Relaxed structures from a DFT study of interstitial O near the interface of amorphous SiO2 on amorphous InGaZnO4

They can include metastable forms and reference structures, such as a clean host or a free molecule. Learned potentials proposed many of the starting structures, and made any amorphous part.

A periodic cell (Ga20In20O151Si35Zn20, charge -2), relaxed in r2SCAN:
246
Lattice="11 0 0 0 11 0 0 0 26.3236" pbc="T T T"
O 7.675 10.171 0.021
Si 9.344 10.144 0.179
O 6.835 2.056 0.311
O 1.487 7.599 0.439
Zn 0.476 5.834 0.504
O 9.868 0.584 0.592
Zn 8.921 2.159 0.641
O 4.674 3.647 0.564
Ga 6.379 0.325 0.684
In 5.339 5.764 0.747
O 2.111 2.556 0.752
O 9.674 6.369 0.825
O 2.205 10.537 0.803
O 9.846 9.072 1.31
O 6.246 8.225 1.372
O 7.194 5.672 1.55
In 8.28 7.502 1.902
Zn 3.047 3.858 1.964
Ga 0.732 8.62 1.951
In 1.921 0.996 2.202
O 9.113 3.319 2.196
O 1.107 4.793 2.212
O 6.303 0.043 2.477
O 4.306 5.385 2.628
Zn 5.148 9.293 2.598
O 2.479 8.233 2.828
Ga 10.759 3.666 2.89
O 0.807 10.255 3.148
O 6.072 2.895 3.222
O 10.856 7.425 3.152
O 3.754 10.695 3.256
O 0.521 2.071 3.36
O 3.211 2.409 3.4
Zn 7.92 2.53 3.46
Zn 3.706 6.984 3.64
Ga 5.646 4.604 3.707
O 8.101 8.515 3.768
Zn 7.566 10.343 3.834
In 5.098 1.185 3.949
Zn 0.886 5.967 3.875
Ga 2.405 9.677 3.981
O 8.661 0.892 4.235
O 7.009 5.696 4.232
O 5.115 8.22 4.299
O 10.416 4.56 4.552
In 10.742 0.617 4.654
In 9.942 8.18 4.821
O 2.479 6.169 4.955
Zn 6.82 7.452 5.026
Ga 2.634 2.218 5.161
O 6.28 10.897 5.268
O 1.799 0.611 5.404
O 4.781 4.519 5.394
In 8.473 4.96 5.48
O 7.384 3.149 5.639
O 2.654 9.058 5.682
O 10.436 9.893 5.788
O 4.329 1.861 5.901
Zn 5.06 9.383 5.914
O 8.677 6.986 6.036
O 0.254 7.075 6.151
In 7.983 1.213 6.335
O 10.176 1.87 6.329
O 1.946 3.565 6.284
Zn 10.938 3.66 6.303
Ga 3.23 4.997 6.263
Ga 1.987 7.533 6.469
Ga 5.712 3.501 6.674
O 6.241 7.977 6.972
In 2.041 10.513 7.205
O 9.539 4.772 7.37
O 3.1 6.4 7.446
Ga 10.039 6.694 7.525
O 4.3 10.157 7.549
Ga 4.569 0.978 7.647
O 6.196 1.835 7.613
O 8.133 10.575 7.643
O 6.632 4.915 7.668
Zn 10.035 9.896 7.678
O 4.08 3.911 7.904
Ga 7.551 8.836 7.929
O 2.814 1.268 8.235
O 1.669 8.652 8.188
Zn 10.44 1.697 8.325
Zn 5.642 6.588 8.315
Ga 2.466 3.053 8.427
O 9.263 8.192 8.391
O 0.381 0.019 8.458
O 8.564 2.221 8.484
Ga 8.007 4.016 8.599
O 0.638 3.272 8.771
O 0.379 6.21 8.819
Ga 6.929 1.407 9.371
In 2.312 6.978 9.386
O 4.393 7.614 9.496
Ga 10.792 4.694 9.629
O 6.847 9.009 9.643
O 5.111 0.687 9.684
In 4.784 9.603 9.692
Zn 4.912 4.103 9.814
O 6.681 3.252 9.922
Zn 0.978 9.644 9.933
O 8.958 4.889 9.956
O 3.199 3.05 10.248
O 6.251 6.009 10.457
O 3.451 5.58 10.586
O 2.887 10.111 10.732
O 10.351 10.289 10.829
O 7.729 0.653 10.877
In 3.191 1.122 10.914
In 8.414 9.554 10.869
O 1.401 8.016 11.101
Ga 7.92 5.819 11.222
O 0.534 4.966 11.319
Ga 4.766 6.717 11.314
O 9.79 2.507 11.412
Zn 2.367 4.257 11.505
O 8.963 7.273 11.667
Ga 10.588 0.874 11.766
In 7.753 2.66 11.771
O 1.292 1.564 11.92
O 4.746 8.461 12.065
O 5.729 2.485 12.347
In 0.148 6.895 12.334
Zn 10.587 3.827 12.602
O 7.626 4.627 12.604
In 2.688 8.935 12.709
O 7.57 9.43 12.791
O 3.613 1.088 13.022
O 4.551 5.684 13.088
O 9.935 0.047 13.365
O 2.43 4.141 13.445
O 2.175 6.85 13.392
Zn 7.912 0.201 13.549
Si 5.112 1.508 13.521
Ga 5.747 9.179 13.516
O 5.933 0.103 13.642
Zn 8.508 7.877 13.552
O 10.254 5.491 13.654
O 10.403 8.384 13.688
O 1.366 10.161 13.78
In 1.894 1.983 13.944
In 5.948 4.187 13.872
Si 3.09 5.596 13.888
O 8.208 2.07 13.966
O 10.853 2.667 14.133
Si 10.82 9.886 14.132
O 6.624 7.746 14.403
O 4.058 9.23 14.508
O 5.098 2.497 14.773
Si 9.445 2.522 14.936
Si 9.732 5.426 15.181
O 8.625 6.623 15.393
O 9.045 3.999 15.49
O 6.326 5.272 15.517
O 3.354 5.623 15.488
Si 6.969 6.703 15.609
O 10.319 10.031 15.688
O 2.112 1.99 15.928
Si 4.026 9.688 16.079
O 9.683 1.544 16.197
O 10.971 5.637 16.178
O 5.345 10.597 16.292
O 2.714 10.502 16.54
O 7.865 10.753 16.522
Si 9.467 0.009 16.653
O 4.35 3.717 17.031
Si 3.526 5.084 17.009
O 6.612 7.358 17.039
Si 2.442 1.008 17.133
O 4.19 8.432 17.07
Si 6.474 0.175 17.272
O 6.277 1.775 17.432
O 2.033 4.891 17.639
Si 0.526 5.484 17.675
Si 4.924 2.535 17.945
Si 5.213 7.464 17.86
O 3.749 1.423 18.021
O 4.389 6.085 17.958
O 1.222 0.996 18.197
O 9.917 10.787 18.181
O 0.576 6.997 18.264
O 10.522 4.579 18.58
O 6.415 10.506 18.744
Si 10.893 0.75 19.056
O 10.029 2.094 19.328
O 5.691 8.033 19.302
O 5.306 3.164 19.392
O 2.598 8.086 19.629
Si 1.132 7.397 19.716
Si 10.276 3.597 19.858
Si 5.866 9.538 19.913
O 3.097 4.129 20.419
O 0.136 8.444 20.437
O 4.359 9.921 20.393
O 0.281 0.065 20.458
O 1.245 6.052 20.588
O 0.633 3.519 20.722
Si 4.673 3.911 20.668
O 9.061 4.107 20.82
O 5.303 5.386 20.926
Si 3.318 8.8 20.909
Si 1.733 4.612 21.115
O 6.805 9.615 21.214
Si 0.575 9.738 21.323
O 2.146 9.572 21.71
O 4.023 7.633 21.787
O 4.884 2.998 21.975
Si 5.005 6.396 22.168
Si 8.732 4.019 22.427
O 6.12 0.795 22.48
O 6.425 6.979 22.615
O 7.43 3.092 22.669
O 1.866 4.732 22.701
O 10.773 9.796 22.692
Si 6.759 10.327 22.701
Si 6.012 2.333 22.918
O 10.069 3.459 23.13
O 8.467 5.46 23.138
O 8.858 8.035 23.065
O 8.307 10.583 23.145
O 4.306 5.517 23.347
Si 7.785 6.896 23.471
Si 9.435 9.487 23.514
O 5.972 9.467 23.787
Si 2.818 5.14 23.928
O 5.503 2.399 24.455
O 2.335 6.542 24.592
Si 10.613 3.573 24.667
O 0.688 2.356 24.836
O 2.903 3.809 24.861
O 2.961 1.034 25.084
O 0.251 4.948 25.148
O 7.456 7.059 25.059
O 2.913 9.207 25.071
O 9.844 9.563 25.065
Si 2.187 2.443 25.452
O 9.239 3.39 25.549
O 6.523 4.554 25.47
In 6.06 8.659 25.65
Si 2.715 7.691 25.673
Si 5.835 3.147 25.863
Si 3.208 10.618 25.877
O 4.252 7.295 26.144
In 8.366 5.215 26.152
O 4.824 10.531 26.305

A periodic cell (Ga20In20O151Si35Zn20), relaxed in r2SCAN:
246
Lattice="11 0 0 0 11 0 0 0 26.3236" pbc="T T T"
O 6.8 4.542 0.039
Si 9.382 10.107 0.104
O 7.728 10.171 0.13
O 4.729 10.288 0.073
O 6.701 1.889 0.41
O 9.968 0.575 0.547
Zn 0.465 5.717 0.468
O 1.602 7.387 0.531
Zn 8.745 2.118 0.564
O 1.943 2.369 0.605
O 4.552 3.644 0.651
O 2.008 10.302 0.711
Ga 6.257 0.151 0.769
O 9.58 6.023 0.849
O 6.706 7.7 1.053
O 10.067 9.023 1.103
In 5.595 5.897 1.179
In 0.869 0.799 1.575
Zn 2.836 3.691 1.822
In 8.686 7.534 1.823
Ga 0.973 8.609 1.909
O 9.028 3.214 2.097
O 1.01 4.691 2.109
O 6.1 10.665 2.503
O 4.236 5.464 2.673
Zn 4.557 9.414 2.691
Ga 10.63 3.627 2.843
O 2.715 8.513 2.83
O 7.057 6.088 2.906
O 10.971 7.422 3.065
O 0.638 10.223 3.069
O 0.453 2.015 3.207
O 5.861 2.596 3.185
O 3.55 0.017 3.355
Zn 7.744 2.738 3.453
O 8.282 8.693 3.491
O 3.221 3.127 3.665
Ga 4.93 4.088 3.742
O 6.994 4.88 3.746
Zn 0.83 5.843 3.831
Zn 3.627 7.007 3.755
Zn 7.602 10.417 3.773
Ga 2.213 10.026 4.081
In 5.158 0.964 4.166
O 8.564 1.027 4.185
O 5.101 8.241 4.286
Zn 6.854 7.519 4.42
O 10.35 4.514 4.492
In 10.626 0.699 4.661
In 9.931 8.158 4.753
O 2.367 6.157 4.957
Ga 2.602 2.24 5.138
O 1.709 0.633 5.359
O 6.393 10.766 5.366
O 4.805 4.654 5.505
In 8.338 4.939 5.491
O 8.354 6.955 5.482
O 7.273 3.135 5.634
O 2.446 9.072 5.633
O 10.318 9.915 5.691
O 4.269 1.828 5.919
Zn 5.181 9.235 6.04
O 0.105 7.044 6.147
O 10.12 1.916 6.325
Zn 10.897 3.705 6.32
Ga 3.17 5 6.309
In 7.955 1.227 6.365
O 1.9 3.548 6.357
Ga 1.856 7.54 6.467
Ga 5.677 3.54 6.766
O 6.244 7.97 7.12
In 2.039 10.491 7.232
O 9.499 4.851 7.3
O 2.972 6.419 7.434
O 4.255 10.13 7.529
O 6.159 1.834 7.624
Zn 10.04 9.854 7.608
Ga 4.543 0.95 7.698
O 6.674 4.927 7.671
Ga 10.136 6.616 7.668
O 8.166 10.611 7.709
O 4.054 3.913 7.924
Ga 7.536 8.891 7.983
O 2.779 1.252 8.233
O 9.235 8.12 8.204
O 1.568 8.617 8.18
Zn 10.396 1.665 8.339
Ga 2.418 3.035 8.421
O 0.346 10.997 8.411
O 8.54 2.256 8.481
Zn 5.777 6.613 8.451
Ga 7.986 4.034 8.66
O 0.583 3.23 8.79
O 0.426 6.118 8.895
Ga 6.905 1.435 9.389
In 2.339 6.981 9.408
O 4.383 7.621 9.525
O 5.093 0.68 9.678
Ga 10.812 4.611 9.749
O 6.89 9.051 9.719
In 4.805 9.593 9.768
O 6.651 3.282 9.937
Zn 4.86 4.082 9.858
O 8.98 4.934 9.951
Zn 0.955 9.646 9.953
O 3.15 3.036 10.24
O 6.31 6.094 10.455
O 3.511 5.552 10.598
O 2.871 10.116 10.729
O 10.354 10.359 10.824
O 7.712 0.712 10.889
In 3.156 1.123 10.942
In 8.41 9.657 10.969
O 1.414 8.015 11.101
Ga 7.957 5.862 11.255
Ga 4.798 6.725 11.345
O 9.79 2.562 11.421
O 0.573 4.96 11.389
Zn 2.405 4.257 11.546
O 8.996 7.315 11.684
Ga 10.593 0.927 11.798
In 7.749 2.673 11.818
O 1.291 1.619 11.947
O 4.783 8.503 12.056
O 5.722 2.528 12.362
In 0.174 6.913 12.36
O 7.63 4.652 12.609
Zn 10.583 3.848 12.661
In 2.713 8.948 12.725
O 7.613 9.481 12.886
O 3.619 1.109 13.03
O 4.593 5.725 13.098
O 9.941 0.075 13.374
O 2.21 6.873 13.406
Si 5.115 1.538 13.532
O 2.481 4.169 13.477
Ga 5.776 9.198 13.539
O 5.94 0.137 13.647
Zn 8.544 7.893 13.584
Zn 7.919 0.228 13.735
O 10.229 5.524 13.654
O 10.441 8.412 13.691
O 1.391 10.2 13.752
In 5.971 4.215 13.915
Si 3.135 5.627 13.909
In 1.917 2.019 13.969
O 8.227 2.116 14.022
Si 10.852 9.917 14.123
O 10.871 2.686 14.169
O 6.645 7.737 14.402
O 4.09 9.214 14.514
O 5.1 2.523 14.789
Si 9.472 2.561 14.991
Si 9.765 5.468 15.199
O 8.665 6.665 15.432
O 9.098 4.042 15.548
O 3.441 5.65 15.5
O 6.38 5.288 15.559
Si 7.006 6.729 15.634
O 10.369 10.057 15.682
O 2.155 2.039 15.942
O 0.06 5.694 16.121
Si 4.059 9.697 16.078
O 9.712 1.563 16.235
O 5.383 10.605 16.268
O 2.743 10.524 16.493
O 7.899 10.764 16.475
Si 9.504 0.015 16.649
Si 3.604 5.118 17.026
Si 2.484 1.018 17.112
O 4.417 3.746 17.089
O 6.651 7.413 17.052
O 4.224 8.475 17.11
Si 6.512 0.189 17.242
O 6.326 1.788 17.405
O 2.102 4.943 17.635
Si 0.59 5.51 17.622
Si 5.261 7.508 17.883
O 3.796 1.41 18.002
Si 4.971 2.52 17.951
O 4.454 6.121 17.982
O 1.261 0.977 18.167
O 9.941 10.753 18.174
O 0.571 6.996 18.272
O 10.589 4.547 18.465
O 6.447 10.533 18.723
Si 10.935 0.725 19.017
O 10.068 2.068 19.271
O 5.736 8.078 19.336
O 5.345 3.056 19.444
O 2.603 8.094 19.606
Si 10.324 3.583 19.734
Si 1.146 7.388 19.713
Si 5.857 9.608 19.9
O 4.332 9.953 20.347
O 0.341 0.059 20.422
O 3.104 4.043 20.392
O 0.155 8.424 20.461
O 9.067 4.114 20.637
O 1.307 6.048 20.592
O 0.629 3.535 20.677
Si 4.675 3.838 20.67
O 5.279 5.334 20.874
Si 3.329 8.805 20.875
Si 1.76 4.586 21.079
O 6.724 9.801 21.245
Si 0.616 9.742 21.296
O 2.172 9.556 21.72
O 4.045 7.632 21.753
O 4.863 3.004 22.048
Si 5.022 6.384 22.076
Si 8.763 3.976 22.219
O 6.482 6.967 22.417
O 7.436 3.113 22.506
O 1.936 4.69 22.676
O 10.8 9.868 22.658
Si 6.733 10.4 22.766
O 6.048 0.862 22.869
O 10.072 3.354 22.929
O 8.889 8.078 22.89
Si 6.037 2.46 23.015
O 8.567 5.43 22.97
O 8.309 10.646 23.096
Si 7.86 6.887 23.22
O 4.387 5.529 23.332
Si 9.431 9.534 23.392
O 6.057 9.394 23.814
Si 2.945 4.988 23.888
O 5.73 2.898 24.549
Si 10.522 3.347 24.486
O 0.696 2.24 24.651
O 2.957 3.588 24.738
O 2.392 6.233 24.775
O 7.565 6.881 24.819
O 9.784 9.575 24.961
O 2.941 0.817 25.062
O 10.879 4.816 25.093
O 2.913 8.967 25.067
Si 2.187 2.267 25.314
O 9.097 3.063 25.267
In 8.649 5.173 25.594
In 6.132 8.453 25.574
Si 2.823 7.468 25.744
Si 3.139 10.39 25.866
Si 5.852 3.206 26.143
O 4.367 7.192 26.229

A periodic cell (Ga20In20O151Si35Zn20), relaxed in r2SCAN:
246
Lattice="11 0 0 0 11 0 0 0 26.3236" pbc="T T T"
O 6.803 4.542 0.039
Si 9.384 10.107 0.105
O 7.73 10.171 0.131
O 4.73 10.288 0.074
O 6.702 1.889 0.41
O 9.97 0.575 0.548
Zn 0.466 5.717 0.468
O 1.602 7.386 0.531
Zn 8.746 2.118 0.565
O 1.946 2.369 0.606
O 4.554 3.644 0.651
O 2.009 10.302 0.711
Ga 6.259 0.15 0.77
O 9.581 6.022 0.849
O 6.707 7.7 1.054
O 10.069 9.022 1.104
In 5.595 5.896 1.179
In 0.872 0.8 1.577
Zn 2.837 3.692 1.823
In 8.687 7.533 1.823
Ga 0.973 8.609 1.909
O 9.029 3.213 2.098
O 1.01 4.691 2.11
O 6.1 10.665 2.504
O 4.236 5.463 2.673
Zn 4.557 9.413 2.691
Ga 10.63 3.626 2.844
O 2.715 8.512 2.83
O 7.057 6.087 2.906
O 10.971 7.422 3.065
O 0.639 10.223 3.069
O 0.454 2.014 3.208
O 5.861 2.596 3.185
O 3.55 0.017 3.354
Zn 7.745 2.737 3.453
O 8.283 8.692 3.491
O 3.222 3.126 3.665
Ga 4.931 4.087 3.742
O 6.995 4.879 3.746
Zn 0.83 5.843 3.832
Zn 3.627 7.007 3.755
Zn 7.602 10.416 3.773
Ga 2.214 10.025 4.082
In 5.159 0.964 4.166
O 8.565 1.026 4.186
O 5.101 8.24 4.285
Zn 6.854 7.519 4.42
O 10.35 4.513 4.492
In 10.627 0.698 4.662
In 9.932 8.157 4.753
O 2.367 6.157 4.957
Ga 2.602 2.239 5.138
O 1.71 0.633 5.359
O 6.393 10.765 5.366
O 4.805 4.654 5.505
In 8.337 4.938 5.492
O 8.354 6.955 5.482
O 7.273 3.134 5.634
O 2.447 9.072 5.633
O 10.321 9.914 5.692
O 4.27 1.828 5.92
Zn 5.181 9.234 6.041
O 0.105 7.043 6.146
O 10.12 1.915 6.326
Zn 10.898 3.704 6.32
Ga 3.17 5 6.309
In 7.955 1.226 6.365
O 1.9 3.548 6.357
Ga 1.856 7.54 6.467
Ga 5.677 3.539 6.767
O 6.244 7.969 7.119
In 2.039 10.491 7.232
O 9.499 4.851 7.3
O 2.972 6.418 7.434
O 4.255 10.13 7.53
O 6.159 1.833 7.624
Zn 10.041 9.852 7.608
Ga 4.543 0.95 7.698
O 6.675 4.927 7.671
Ga 10.136 6.615 7.668
O 8.167 10.61 7.708
O 4.054 3.913 7.924
Ga 7.536 8.89 7.982
O 2.779 1.252 8.233
O 9.235 8.119 8.204
O 1.568 8.616 8.18
Zn 10.396 1.665 8.339
Ga 2.419 3.035 8.421
O 0.347 10.996 8.411
O 8.539 2.256 8.481
Zn 5.776 6.613 8.451
Ga 7.986 4.033 8.66
O 0.583 3.23 8.79
O 0.426 6.117 8.895
Ga 6.904 1.435 9.39
In 2.338 6.981 9.408
O 4.383 7.621 9.524
O 5.093 0.679 9.679
Ga 10.812 4.61 9.749
O 6.89 9.051 9.718
In 4.804 9.593 9.769
O 6.651 3.282 9.937
Zn 4.86 4.082 9.859
O 8.98 4.934 9.95
Zn 0.955 9.646 9.953
O 3.15 3.036 10.24
O 6.309 6.093 10.455
O 3.51 5.552 10.598
O 2.871 10.116 10.729
O 10.354 10.359 10.823
O 7.712 0.712 10.889
In 3.156 1.123 10.943
In 8.41 9.656 10.968
O 1.413 8.015 11.101
Ga 7.956 5.862 11.255
Ga 4.797 6.724 11.345
O 9.79 2.562 11.421
O 0.572 4.96 11.389
Zn 2.405 4.257 11.546
O 8.996 7.315 11.684
Ga 10.592 0.927 11.798
In 7.749 2.673 11.819
O 1.291 1.619 11.947
O 4.783 8.503 12.055
O 5.722 2.527 12.363
In 0.174 6.913 12.361
O 7.63 4.652 12.609
Zn 10.583 3.848 12.662
In 2.713 8.947 12.725
O 7.612 9.481 12.886
O 3.619 1.108 13.03
O 4.592 5.724 13.098
O 9.941 0.075 13.374
O 2.21 6.873 13.406
Si 5.114 1.538 13.532
O 2.481 4.169 13.478
Ga 5.776 9.198 13.539
O 5.94 0.137 13.648
Zn 8.543 7.893 13.584
Zn 7.919 0.228 13.734
O 10.229 5.524 13.654
O 10.44 8.412 13.691
O 1.39 10.2 13.752
In 5.971 4.215 13.915
Si 3.135 5.627 13.91
In 1.917 2.019 13.969
O 8.227 2.116 14.022
Si 10.852 9.917 14.123
O 10.871 2.686 14.169
O 6.645 7.737 14.402
O 4.09 9.215 14.514
O 5.099 2.523 14.79
Si 9.472 2.561 14.991
Si 9.765 5.469 15.2
O 8.664 6.666 15.433
O 9.098 4.042 15.548
O 3.442 5.65 15.501
O 6.38 5.288 15.56
Si 7.005 6.729 15.634
O 10.369 10.058 15.682
O 2.156 2.041 15.942
O 0.06 5.695 16.122
Si 4.059 9.698 16.078
O 9.712 1.563 16.236
O 5.384 10.605 16.268
O 2.744 10.525 16.493
O 7.899 10.763 16.477
Si 9.505 0.015 16.649
Si 3.604 5.118 17.026
Si 2.485 1.02 17.112
O 4.418 3.747 17.09
O 6.651 7.414 17.052
O 4.223 8.475 17.11
Si 6.512 0.189 17.242
O 6.326 1.789 17.404
O 2.103 4.943 17.635
Si 0.59 5.51 17.623
Si 5.26 7.509 17.883
O 3.797 1.411 18.002
Si 4.972 2.521 17.95
O 4.454 6.121 17.983
O 1.261 0.98 18.166
O 9.943 10.754 18.174
O 0.572 6.996 18.273
O 10.59 4.547 18.466
O 6.446 10.535 18.724
Si 10.936 0.725 19.017
O 10.069 2.068 19.273
O 5.736 8.079 19.336
O 5.347 3.056 19.444
O 2.603 8.094 19.607
Si 10.325 3.583 19.735
Si 1.147 7.388 19.714
Si 5.857 9.609 19.901
O 4.333 9.953 20.349
O 0.344 0.058 20.421
O 3.105 4.042 20.392
O 0.155 8.424 20.462
O 9.068 4.115 20.639
O 1.308 6.048 20.592
O 0.63 3.535 20.678
Si 4.676 3.838 20.67
O 5.279 5.334 20.874
Si 3.33 8.805 20.876
Si 1.762 4.586 21.079
O 6.725 9.8 21.245
Si 0.617 9.742 21.296
O 2.172 9.554 21.722
O 4.046 7.632 21.755
O 4.864 3.004 22.048
Si 5.024 6.384 22.077
Si 8.764 3.975 22.221
O 6.484 6.967 22.417
O 7.438 3.112 22.506
O 1.938 4.69 22.676
O 10.799 9.87 22.658
Si 6.733 10.4 22.767
O 6.048 0.861 22.869
O 10.073 3.353 22.93
O 8.891 8.078 22.891
Si 6.039 2.46 23.015
O 8.568 5.429 22.973
O 8.308 10.645 23.098
Si 7.861 6.887 23.221
O 4.39 5.529 23.333
Si 9.432 9.534 23.393
O 6.056 9.393 23.815
Si 2.947 4.988 23.888
O 5.732 2.897 24.549
Si 10.524 3.346 24.486
O 0.698 2.239 24.652
O 2.959 3.588 24.739
O 2.394 6.233 24.775
O 7.566 6.882 24.82
O 9.785 9.575 24.962
O 2.943 0.817 25.063
O 10.881 4.816 25.094
O 2.914 8.967 25.067
Si 2.189 2.266 25.315
O 9.099 3.063 25.268
In 8.651 5.173 25.593
In 6.132 8.452 25.575
Si 2.824 7.467 25.744
Si 3.141 10.39 25.867
Si 5.854 3.206 26.143
O 4.368 7.191 26.229

A periodic cell (Ga20In20O151Si35Zn20), relaxed in r2SCAN:
246
Lattice="11 0 0 0 11 0 0 0 26.3236" pbc="T T T"
O 7.659 10.025 0.17
Si 9.323 9.997 0.155
O 4.674 10.227 0.164
O 6.693 1.814 0.402
Zn 0.426 5.715 0.497
O 9.884 0.476 0.608
Zn 8.722 2.063 0.612
O 1.927 2.337 0.64
O 4.575 3.59 0.645
O 1.589 7.349 0.55
O 1.926 10.247 0.719
Ga 6.223 0.09 0.788
O 9.54 5.942 0.961
In 5.516 5.711 1.155
O 6.696 7.462 1.179
O 9.986 8.919 1.17
In 0.818 0.764 1.582
Zn 2.774 3.714 1.829
Ga 0.953 8.58 1.916
In 8.641 7.412 2.023
O 8.997 3.172 2.147
O 0.973 4.683 2.123
O 6.12 10.623 2.53
O 4.018 5.414 2.579
Zn 4.581 9.361 2.722
Ga 10.608 3.621 2.849
O 2.691 8.496 2.844
O 6.671 4.946 2.958
O 10.961 7.398 3.099
O 0.605 10.192 3.102
O 0.417 1.998 3.195
O 5.822 2.576 3.195
O 3.543 10.985 3.304
Zn 7.694 2.725 3.47
O 3.188 3.109 3.657
Ga 4.871 4.096 3.668
O 7.486 5.945 3.666
Zn 3.646 6.985 3.713
O 8.252 8.619 3.687
Zn 0.871 5.838 3.85
Zn 7.566 10.367 3.849
Ga 2.214 10.018 4.068
In 5.119 0.945 4.15
O 8.542 0.992 4.236
O 5.126 8.179 4.299
O 10.405 4.515 4.508
In 10.627 0.721 4.684
In 10.032 8.236 4.792
Zn 6.891 7.566 4.899
O 2.404 6.176 4.963
Ga 2.6 2.263 5.152
O 1.719 0.653 5.346
O 4.852 4.706 5.431
In 8.478 5.024 5.421
O 6.322 10.76 5.381
O 7.341 3.282 5.516
O 2.56 9.116 5.642
O 10.44 9.959 5.774
O 4.268 1.849 5.898
O 8.598 7.035 5.852
Zn 5.023 9.272 6
O 0.201 7.092 6.146
O 10.142 1.959 6.329
Ga 3.22 5.042 6.295
In 7.976 1.315 6.351
O 1.936 3.593 6.359
Zn 10.942 3.739 6.391
Ga 1.927 7.591 6.482
Ga 5.729 3.631 6.716
O 6.266 7.999 6.986
In 2.035 10.555 7.228
O 9.523 4.864 7.317
O 3.05 6.465 7.432
O 6.196 1.926 7.543
O 4.26 10.185 7.546
Ga 10.05 6.718 7.563
Ga 4.573 1.013 7.661
O 6.687 4.998 7.657
Zn 10.039 9.938 7.677
O 8.153 10.669 7.665
O 4.093 3.965 7.883
Ga 7.534 8.941 7.916
O 2.802 1.311 8.211
O 1.62 8.686 8.178
O 9.237 8.221 8.293
O 0.372 0.073 8.447
Zn 10.417 1.734 8.361
O 8.552 2.3 8.45
Ga 2.448 3.093 8.396
Zn 5.755 6.671 8.417
Ga 8.007 4.089 8.63
O 0.606 3.318 8.754
O 0.391 6.238 8.83
Ga 6.933 1.47 9.349
In 2.332 7.023 9.393
O 4.394 7.666 9.499
O 5.128 0.745 9.61
O 6.858 9.071 9.641
Ga 10.815 4.729 9.675
In 4.792 9.651 9.726
Zn 4.89 4.134 9.834
O 6.671 3.313 9.904
O 8.981 4.962 9.947
Zn 0.975 9.679 9.956
O 3.174 3.086 10.214
O 6.294 6.106 10.44
O 3.498 5.6 10.572
O 2.894 10.162 10.713
O 7.726 0.713 10.844
O 10.347 10.35 10.808
In 3.157 1.172 10.918
In 8.404 9.628 10.903
O 1.429 8.05 11.103
Ga 7.946 5.877 11.24
O 0.565 5 11.342
Ga 4.789 6.757 11.328
O 9.789 2.56 11.398
Zn 2.398 4.297 11.516
O 8.985 7.333 11.666
Ga 10.586 0.926 11.773
In 7.751 2.686 11.788
O 1.287 1.627 11.919
O 4.771 8.518 12.054
O 5.728 2.52 12.332
In 0.176 6.93 12.35
Zn 10.594 3.857 12.618
O 7.624 4.662 12.589
In 2.716 8.965 12.729
O 7.591 9.488 12.823
O 3.617 1.123 13.007
O 4.58 5.731 13.078
O 9.94 0.082 13.354
O 2.463 4.176 13.446
O 2.203 6.882 13.402
Si 5.115 1.547 13.513
Ga 5.77 9.211 13.532
Zn 7.917 0.236 13.646
O 10.245 5.525 13.642
Zn 8.537 7.92 13.563
O 5.934 0.143 13.653
O 10.434 8.422 13.675
O 1.385 10.213 13.746
In 5.968 4.228 13.89
Si 3.124 5.629 13.895
In 1.907 2.021 13.951
O 8.22 2.114 13.983
O 10.864 2.69 14.14
Si 10.845 9.927 14.111
O 6.662 7.77 14.4
O 4.088 9.221 14.517
O 5.098 2.541 14.762
Si 9.462 2.553 14.959
Si 9.761 5.46 15.184
O 8.663 6.661 15.416
O 9.081 4.034 15.513
O 6.364 5.308 15.531
O 3.425 5.631 15.487
Si 7.007 6.741 15.623
O 10.35 10.057 15.665
O 2.14 2.016 15.928
O 0.037 5.667 16.137
Si 4.052 9.683 16.088
O 9.688 1.554 16.208
O 5.381 10.576 16.303
O 2.735 10.51 16.501
O 7.892 10.738 16.529
Si 9.493 0.009 16.648
Si 3.593 5.096 17.011
O 6.641 7.41 17.045
Si 2.474 1.008 17.109
O 4.411 3.727 17.066
O 4.199 8.444 17.104
Si 6.504 0.161 17.284
O 6.317 1.765 17.422
O 2.093 4.918 17.628
Si 0.576 5.474 17.635
Si 4.962 2.51 17.944
Si 5.247 7.486 17.875
O 3.785 1.403 17.996
O 4.449 6.093 17.969
O 1.261 0.98 18.178
O 9.961 10.737 18.162
O 0.553 6.954 18.3
O 10.587 4.504 18.487
O 6.425 10.519 18.776
Si 10.94 0.697 19.028
O 10.06 2.03 19.296
O 5.715 8.045 19.333
O 5.327 3.063 19.431
O 2.581 8.041 19.641
Si 1.118 7.348 19.744
Si 10.317 3.543 19.76
Si 5.837 9.561 19.933
O 0.344 0.017 20.428
O 3.096 4.048 20.416
O 4.31 9.905 20.377
O 0.128 8.39 20.485
O 1.263 6.013 20.635
O 0.625 3.49 20.701
Si 4.667 3.82 20.676
O 9.061 4.067 20.67
O 5.291 5.303 20.91
Si 3.309 8.756 20.907
Si 1.742 4.555 21.11
Si 0.596 9.706 21.32
O 6.689 9.686 21.297
O 4.032 7.586 21.786
O 2.149 9.505 21.753
O 4.855 2.944 22.027
Si 5.014 6.343 22.116
Si 8.742 3.919 22.25
O 7.425 3.034 22.527
O 6.462 6.932 22.491
O 1.915 4.641 22.709
O 10.775 9.843 22.683
O 6.016 0.772 22.834
Si 6.704 10.308 22.814
O 8.894 8.02 22.913
Si 6.015 2.369 22.992
O 10.052 3.31 22.97
O 8.53 5.371 23
O 8.281 10.579 23.132
Si 7.857 6.839 23.26
O 4.372 5.471 23.356
Si 9.416 9.48 23.427
Si 2.929 4.941 23.915
O 6.057 9.342 23.921
O 5.672 2.758 24.53
Si 10.506 3.311 24.525
O 0.686 2.208 24.688
O 2.946 3.546 24.771
O 2.381 6.187 24.802
O 7.603 6.854 24.869
O 9.757 9.51 25.003
O 2.923 0.771 25.113
O 10.847 4.794 25.126
O 2.891 8.924 25.098
O 9.105 3.009 25.328
Si 2.177 2.226 25.351
In 8.651 5.135 25.657
In 6.181 8.345 25.68
Si 2.819 7.423 25.766
Si 3.104 10.338 25.912
Si 5.849 3.119 26.1
O 6.779 4.465 26.243
O 4.367 7.141 26.241
